Relaxed structures: P63/mmc AuSn(10-11) on P21/m V2O5(001)

3 cells of AuSn(10-11) on 4 of V2O5(001), with [11-2-3] along [010]; the film is strained by +2.5% and −1.1% in the plane and −0.7% along its normal. The learned potential PET-MAD placed the film on the substrate, for up to three pairs of terminations. DFT then relaxed up to 6 Å on each side of the interface, with the rest of the substrate held and the rest of the film rigid, and the same atoms of each slab alone.

The interface (24 Au, 120 O, 24 Sn and 48 V atoms), relaxed in r2SCAN+rVV10:
216
Lattice="-7.0981 0 0 -3.549 -12.4964 0 0 0 46.08" pbc="T T F"
O -7.982 -10.616 6.516
O -4.433 -10.616 6.516
O -7.982 -4.368 6.516
O -4.433 -4.368 6.516
O -7.987 -6.613 7.897
O -4.438 -6.613 7.897
O -4.438 -0.365 7.897
O -0.889 -0.365 7.897
V -7.984 -11.012 8.02
V -4.435 -11.012 8.02
V -7.984 -4.764 8.02
V -4.435 -4.764 8.02
O -9.762 -10.988 8.632
O -6.213 -10.988 8.632
O -6.213 -4.739 8.632
O -2.664 -4.739 8.632
O -7.988 -9.114 8.762
O -4.439 -9.114 8.762
O -4.439 -2.866 8.762
O -0.89 -2.866 8.762
V -7.988 -7.589 9.317
V -4.439 -7.589 9.317
V -4.439 -1.341 9.317
V -0.89 -1.341 9.317
O -6.213 -7.287 9.779
O -2.664 -7.287 9.779
O -6.213 -1.039 9.779
O -2.664 -1.039 9.779
O -7.989 -11.677 10.26
O -4.439 -11.677 10.26
O -7.989 -5.428 10.26
O -4.439 -5.428 10.26
V -9.764 -11.363 10.706
V -6.215 -11.363 10.706
V -6.215 -5.114 10.706
V -2.665 -5.114 10.706
O -9.762 -9.833 11.235
O -6.213 -9.833 11.235
O -6.213 -3.585 11.235
O -2.664 -3.585 11.235
O -7.988 -7.967 11.406
O -4.439 -7.967 11.406
O -4.439 -1.719 11.406
O -0.89 -1.719 11.406
V -6.214 -7.93 12.01
V -2.665 -7.93 12.01
V -6.214 -1.681 12.01
V -2.665 -1.681 12.01
O -9.76 -12.345 12.137
O -6.211 -12.345 12.137
O -6.211 -6.097 12.137
O -2.662 -6.097 12.137
O -7.985 -10.544 13.508
O -4.436 -10.544 13.508
O -6.211 -8.35 13.518
O -2.662 -8.35 13.518
O -7.985 -4.295 13.508
O -4.436 -4.295 13.508
O -6.211 -2.102 13.518
O -2.662 -2.102 13.518
O -7.985 -6.548 14.888
O -4.436 -6.548 14.888
O -4.436 -0.3 14.888
O -0.887 -0.3 14.888
V -7.985 -10.943 15.032
V -4.436 -10.943 15.032
V -7.985 -4.694 15.032
V -4.436 -4.694 15.032
O -9.76 -10.937 15.633
O -6.211 -10.937 15.633
O -6.211 -4.689 15.633
O -2.662 -4.689 15.633
O -7.985 -9.071 15.787
O -4.436 -9.071 15.787
O -4.436 -2.823 15.787
O -0.887 -2.823 15.787
V -7.985 -7.522 16.318
V -4.436 -7.522 16.318
V -4.436 -1.274 16.318
V -0.887 -1.274 16.318
O -6.211 -7.21 16.789
O -2.662 -7.21 16.789
O -6.211 -0.961 16.789
O -2.662 -0.961 16.789
O -7.985 -11.647 17.233
O -4.436 -11.647 17.233
O -7.985 -5.398 17.233
O -4.436 -5.398 17.233
V -9.76 -11.334 17.704
V -6.211 -11.334 17.704
V -6.211 -5.086 17.704
V -2.662 -5.086 17.704
O -9.76 -9.785 18.235
O -6.211 -9.785 18.235
O -6.211 -3.537 18.235
O -2.662 -3.537 18.235
O -7.985 -7.919 18.389
O -4.436 -7.919 18.389
O -4.436 -1.671 18.389
O -0.887 -1.671 18.389
V -6.211 -7.913 18.989
V -2.662 -7.913 18.989
V -6.211 -1.665 18.989
V -2.662 -1.665 18.989
O -9.76 -12.308 19.133
O -6.211 -12.308 19.133
O -6.211 -6.059 19.133
O -2.662 -6.059 19.133
O -7.985 -10.507 20.504
O -4.436 -10.507 20.504
O -6.211 -8.312 20.514
O -2.662 -8.312 20.514
O -7.985 -4.258 20.504
O -4.436 -4.258 20.504
O -6.211 -2.064 20.514
O -2.662 -2.064 20.514
O -8.003 -6.521 21.891
O -4.437 -6.5 21.933
O -4.443 -0.233 21.936
O -0.874 -0.229 21.936
V -7.985 -10.825 22.03
V -4.435 -10.836 22.027
V -7.991 -4.588 22.022
V -4.441 -4.598 22.022
O -6.221 -4.677 22.616
O -2.664 -4.656 22.624
O -9.758 -10.882 22.667
O -6.211 -10.895 22.662
O -7.978 -9.017 22.793
O -4.454 -9.023 22.777
O -4.455 -2.769 22.773
O -0.87 -2.774 22.76
V -4.45 -7.476 23.313
V -7.996 -7.446 23.279
V -4.431 -1.217 23.303
V -0.88 -1.226 23.302
O -2.66 -0.956 23.825
O -6.246 -7.197 23.856
O -2.654 -7.232 23.859
O -6.2 -0.921 23.859
O -7.987 -11.593 24.326
O -4.431 -11.581 24.323
O -7.998 -5.388 24.26
O -4.441 -5.36 24.26
V -6.216 -5.027 24.636
V -2.669 -5.008 24.649
V -9.76 -11.253 24.688
V -6.211 -11.222 24.685
O -6.215 -3.49 25.184
O -2.657 -3.487 25.205
O -9.76 -9.759 25.314
O -6.222 -9.73 25.337
O -4.462 -7.825 25.33
O -0.873 -1.584 25.329
O -4.428 -1.604 25.415
O -7.995 -7.855 25.592
V -2.703 -7.779 25.925
V -6.205 -1.633 25.867
V -2.635 -1.548 25.881
V -6.213 -7.777 25.956
O -6.203 -5.977 26.139
O -2.7 -5.994 26.145
O -6.195 -12.266 26.153
O -9.767 -12.283 26.265
O -2.477 -2.084 27.437
O -3.043 -8.221 27.509
O -6.283 -2.135 27.458
O -5.949 -8.12 27.588
Sn -9.979 -11.884 28.537
Sn -4.464 -7.611 29.017
Sn -6.572 -10.918 29.119
Sn -5.532 -3.213 29.162
Au -3.204 -5.171 29.305
Sn -8.083 -6.741 29.449
Sn -2.073 -2.698 29.413
Au -8.805 -9.482 29.462
Au -4.137 -0.838 29.574
Au -4.533 -9.776 30.619
Au -5.875 -5.57 30.654
Au -7.031 -1.389 30.666
Sn -9.392 -8.878 32.083
Sn -3.533 -4.725 32.099
Au -6.975 -10.437 32.206
Sn -4.749 -0.506 32.168
Au -8.217 -6.257 32.283
Au -2.299 -2.072 32.312
Sn -4.626 -11.973 32.419
Sn -5.862 -7.824 32.514
Sn -7.043 -3.663 32.531
Au -9.335 -11.078 33.833
Au -3.42 -6.912 33.833
Au -4.603 -2.747 33.833
Sn -6.905 -10.252 35.147
Sn -8.088 -6.087 35.147
Sn -2.173 -1.921 35.147
Au -4.508 -11.786 35.379
Au -5.691 -7.621 35.379
Au -6.874 -3.455 35.379
Sn -3.313 -9.159 35.598
Sn -4.496 -4.994 35.598
Sn -5.679 -0.828 35.598
Au -8.011 -8.334 36.9
Au -2.095 -4.168 36.9
Au -3.279 -0.003 36.9
Sn -4.271 -11.664 38.149
Sn -5.455 -7.499 38.149
Sn -6.638 -3.333 38.149
Au -3.147 -9.074 38.498
Au -4.33 -4.908 38.498
Au -5.513 -0.743 38.498
Sn -8.024 -10.666 38.801
Sn -2.109 -6.501 38.801
Sn -3.292 -2.335 38.801
Au -5.653 -9.815 39.548
Au -6.836 -5.649 39.548
Au -0.921 -1.484 39.548

The strained slab of P63/mmc AuSn(10-11) alone (24 Au and 24 Sn atoms), relaxed in r2SCAN+rVV10:
48
Lattice="-7.0981 0 0 -3.549 -12.4964 0 0 0 24" pbc="T T F"
Sn -3.41 -11.594 6.741
Sn -4.593 -7.428 6.741
Sn -5.777 -3.263 6.741
Sn -7.081 -10.661 7.127
Au -9.254 -9.037 7.058
Sn -8.264 -6.495 7.127
Au -3.339 -4.871 7.058
Sn -2.349 -2.33 7.127
Au -4.522 -0.706 7.058
Au -4.728 -9.701 8.406
Au -5.911 -5.536 8.406
Au -7.094 -1.37 8.406
Sn -9.453 -8.864 9.805
Sn -3.538 -4.699 9.805
Sn -4.721 -0.533 9.805
Au -7.068 -10.416 9.974
Au -8.251 -6.251 9.974
Au -2.336 -2.085 9.974
Sn -4.669 -11.949 10.177
Sn -5.852 -7.784 10.177
Sn -7.035 -3.618 10.177
Au -9.348 -11.087 11.55
Au -3.433 -6.922 11.55
Au -4.616 -2.756 11.55
Sn -6.918 -10.262 12.864
Sn -8.101 -6.097 12.864
Sn -2.186 -1.931 12.864
Au -4.521 -11.796 13.096
Au -5.704 -7.63 13.096
Au -6.887 -3.465 13.096
Sn -3.326 -9.169 13.315
Sn -4.509 -5.003 13.315
Sn -5.692 -0.838 13.315
Au -8.024 -8.344 14.618
Au -2.109 -4.178 14.618
Au -3.292 -0.013 14.618
Sn -4.285 -11.674 15.866
Sn -5.468 -7.509 15.866
Sn -6.651 -3.343 15.866
Au -3.161 -9.084 16.215
Au -4.344 -4.918 16.215
Au -5.527 -0.753 16.215
Sn -8.037 -10.676 16.518
Sn -2.122 -6.511 16.518
Sn -3.305 -2.345 16.518
Au -5.667 -9.825 17.266
Au -6.849 -5.659 17.266
Au -0.935 -1.494 17.266

The interface (24 Au, 120 O, 24 Sn and 48 V atoms), relaxed in r2SCAN+rVV10:
216
Lattice="-7.0981 0 0 -3.549 -12.4964 0 0 0 46.08" pbc="T T F"
O -7.982 -10.616 6.503
O -4.433 -10.616 6.503
O -7.982 -4.368 6.503
O -4.433 -4.368 6.503
O -7.987 -6.613 7.885
O -4.438 -6.613 7.885
O -4.438 -0.365 7.885
O -0.889 -0.365 7.885
V -7.984 -11.012 8.007
V -4.435 -11.012 8.007
V -7.984 -4.764 8.007
V -4.435 -4.764 8.007
O -9.762 -10.988 8.619
O -6.213 -10.988 8.619
O -6.213 -4.739 8.619
O -2.664 -4.739 8.619
O -7.988 -9.114 8.749
O -4.439 -9.114 8.749
O -4.439 -2.866 8.749
O -0.89 -2.866 8.749
V -7.988 -7.589 9.305
V -4.439 -7.589 9.305
V -4.439 -1.341 9.305
V -0.89 -1.341 9.305
O -6.213 -7.287 9.766
O -2.664 -7.287 9.766
O -6.213 -1.039 9.766
O -2.664 -1.039 9.766
O -7.989 -11.677 10.247
O -4.439 -11.677 10.247
O -7.989 -5.428 10.247
O -4.439 -5.428 10.247
V -9.764 -11.363 10.693
V -6.215 -11.363 10.693
V -6.215 -5.114 10.693
V -2.665 -5.114 10.693
O -9.762 -9.833 11.222
O -6.213 -9.833 11.222
O -6.213 -3.585 11.222
O -2.664 -3.585 11.222
O -7.988 -7.967 11.394
O -4.439 -7.967 11.394
O -4.439 -1.719 11.394
O -0.89 -1.719 11.394
V -6.214 -7.93 11.998
V -2.665 -7.93 11.998
V -6.214 -1.681 11.998
V -2.665 -1.681 11.998
O -9.76 -12.345 12.124
O -6.211 -12.345 12.124
O -6.211 -6.097 12.124
O -2.662 -6.097 12.124
O -7.985 -10.544 13.495
O -4.436 -10.544 13.495
O -6.211 -8.35 13.505
O -2.662 -8.35 13.505
O -7.985 -4.295 13.495
O -4.436 -4.295 13.495
O -6.211 -2.102 13.505
O -2.662 -2.102 13.505
O -7.985 -6.548 14.876
O -4.436 -6.548 14.876
O -4.436 -0.3 14.876
O -0.887 -0.3 14.876
V -7.985 -10.943 15.02
V -4.436 -10.943 15.02
V -7.985 -4.694 15.02
V -4.436 -4.694 15.02
O -9.76 -10.937 15.62
O -6.211 -10.937 15.62
O -6.211 -4.689 15.62
O -2.662 -4.689 15.62
O -7.985 -9.071 15.774
O -4.436 -9.071 15.774
O -4.436 -2.823 15.774
O -0.887 -2.823 15.774
V -7.985 -7.522 16.305
V -4.436 -7.522 16.305
V -4.436 -1.274 16.305
V -0.887 -1.274 16.305
O -6.211 -7.21 16.776
O -2.662 -7.21 16.776
O -6.211 -0.961 16.776
O -2.662 -0.961 16.776
O -7.985 -11.647 17.22
O -4.436 -11.647 17.22
O -7.985 -5.398 17.22
O -4.436 -5.398 17.22
V -9.76 -11.334 17.691
V -6.211 -11.334 17.691
V -6.211 -5.086 17.691
V -2.662 -5.086 17.691
O -9.76 -9.785 18.222
O -6.211 -9.785 18.222
O -6.211 -3.537 18.222
O -2.662 -3.537 18.222
O -7.985 -7.919 18.376
O -4.436 -7.919 18.376
O -4.436 -1.671 18.376
O -0.887 -1.671 18.376
V -6.211 -7.913 18.976
V -2.662 -7.913 18.976
V -6.211 -1.665 18.976
V -2.662 -1.665 18.976
O -9.76 -12.308 19.12
O -6.211 -12.308 19.12
O -6.211 -6.059 19.12
O -2.662 -6.059 19.12
O -7.985 -10.507 20.491
O -4.436 -10.507 20.491
O -6.211 -8.312 20.501
O -2.662 -8.312 20.501
O -7.985 -4.258 20.491
O -4.436 -4.258 20.491
O -6.211 -2.064 20.501
O -2.662 -2.064 20.501
O -8.02 -6.489 21.896
O -4.441 -6.494 21.893
O -4.475 -0.239 21.91
O -0.889 -0.239 21.907
V -7.995 -10.851 22.012
V -4.451 -10.849 22.013
V -7.996 -4.604 22.009
V -4.453 -4.605 22.008
O -9.777 -10.883 22.637
O -6.228 -10.891 22.623
O -6.228 -4.648 22.608
O -2.68 -4.636 22.618
O -8.007 -9.01 22.763
O -4.454 -9.01 22.768
O -4.458 -2.764 22.761
O -0.907 -2.762 22.762
V -8.001 -7.462 23.288
V -4.464 -7.458 23.287
V -4.448 -1.22 23.297
V -0.921 -1.216 23.294
O -6.23 -7.172 23.788
O -2.687 -7.171 23.828
O -6.236 -0.941 23.837
O -2.684 -0.921 23.792
O -8.01 -5.337 24.246
O -4.455 -5.34 24.245
O -8.007 -11.584 24.269
O -4.455 -11.587 24.269
V -2.683 -4.991 24.631
V -9.781 -11.254 24.664
V -6.232 -11.264 24.691
V -6.232 -5.008 24.66
O -6.232 -3.48 25.21
O -2.686 -3.478 25.222
O -9.782 -9.739 25.277
O -6.231 -9.739 25.27
O -8.005 -7.83 25.358
O -4.463 -7.84 25.404
O -4.46 -1.592 25.373
O -0.916 -1.596 25.39
V -6.24 -7.821 25.947
V -2.679 -7.834 25.878
V -6.248 -1.544 25.882
V -2.7 -1.586 25.972
O -9.781 -12.265 26.138
O -6.236 -12.262 26.147
O -6.24 -5.989 26.121
O -2.69 -5.967 26.147
O -6.308 -8.214 27.51
O -2.626 -8.168 27.482
O -6.22 -2.068 27.468
O -2.737 -2.083 27.499
Au -2.582 -5.306 28.322
Au -3.6 -9.593 28.797
Sn -7.349 -6.047 29.409
Sn -5.565 -2.084 29.41
Sn -8.321 -10.452 29.681
Au -4.996 -4.71 29.863
Au -6.091 -8.66 29.958
Sn -2.609 -3.291 30.08
Au -3.515 -0.435 30.054
Sn -4.94 -11.187 30.306
Sn -3.758 -7.13 30.255
Au -0.827 -1.297 30.26
Au -8.417 -7.936 31.328
Au -7.215 -3.862 31.483
Au -9.478 -12.123 31.653
Sn -6.006 -8.717 32.749
Sn -4.779 -4.604 32.736
Sn -3.545 -0.446 32.881
Au -4.732 -11.284 33.065
Au -3.567 -7.251 33.083
Au -2.384 -3.167 33.05
Sn -9.39 -9.829 33.242
Sn -8.236 -5.78 33.219
Sn -7.145 -1.55 33.352
Au -6.995 -10.691 34.591
Au -5.812 -6.525 34.591
Au -4.629 -2.36 34.591
Sn -4.593 -11.535 35.954
Sn -3.409 -7.369 35.954
Sn -2.227 -3.204 35.954
Au -9.29 -9.994 36.157
Au -8.106 -5.828 36.157
Au -6.923 -1.663 36.157
Sn -6.908 -8.445 36.35
Sn -5.725 -4.279 36.35
Sn -4.542 -0.114 36.35
Au -4.542 -9.286 37.728
Au -3.359 -5.12 37.728
Au -2.176 -0.955 37.728
Sn -9.268 -10.174 39.035
Sn -8.085 -6.008 39.035
Sn -6.902 -1.843 39.035
Au -7.101 -8.552 39.134
Au -5.918 -4.386 39.134
Au -4.735 -0.221 39.134
Sn -5.879 -11.151 39.422
Sn -4.696 -6.985 39.422
Sn -3.513 -2.82 39.422

The strained slab of P63/mmc AuSn(10-11) alone (24 Au and 24 Sn atoms), relaxed in r2SCAN+rVV10:
48
Lattice="-7.0981 0 0 -3.549 -12.4964 0 0 0 24" pbc="T T F"
Au -3.772 -9.284 6.786
Au -2.588 -5.118 6.786
Au -1.405 -0.953 6.786
Sn -8.483 -10.151 7.397
Sn -7.3 -5.986 7.398
Sn -6.116 -1.82 7.397
Au -6.271 -8.546 7.785
Au -5.087 -4.38 7.785
Au -3.904 -0.215 7.785
Sn -5.143 -11.14 8.17
Sn -3.961 -6.974 8.17
Sn -2.777 -2.809 8.17
Au -9.695 -11.998 9.335
Au -8.512 -7.832 9.335
Au -7.329 -3.667 9.335
Sn -6.092 -8.651 10.65
Sn -4.908 -4.486 10.65
Sn -3.725 -0.32 10.65
Au -4.87 -11.309 10.947
Au -3.687 -7.143 10.947
Au -2.505 -2.978 10.947
Sn -9.571 -9.771 11.097
Sn -8.388 -5.606 11.097
Sn -7.205 -1.44 11.097
Au -7.16 -10.575 12.431
Au -5.977 -6.409 12.431
Au -4.794 -2.244 12.431
Sn -4.757 -11.419 13.794
Sn -3.574 -7.254 13.794
Sn -2.391 -3.088 13.794
Au -9.454 -9.878 13.997
Au -8.271 -5.713 13.997
Au -7.088 -1.547 13.997
Sn -8.255 -12.495 14.19
Sn -7.073 -8.329 14.19
Sn -5.889 -4.164 14.19
Au -4.707 -9.17 15.568
Au -3.524 -5.004 15.568
Au -2.341 -0.839 15.568
Sn -9.433 -10.058 16.875
Sn -8.25 -5.893 16.875
Sn -7.067 -1.727 16.875
Au -7.266 -8.436 16.974
Au -6.083 -4.271 16.974
Au -4.9 -0.105 16.974
Sn -6.044 -11.035 17.262
Sn -4.861 -6.869 17.262
Sn -3.678 -2.704 17.262
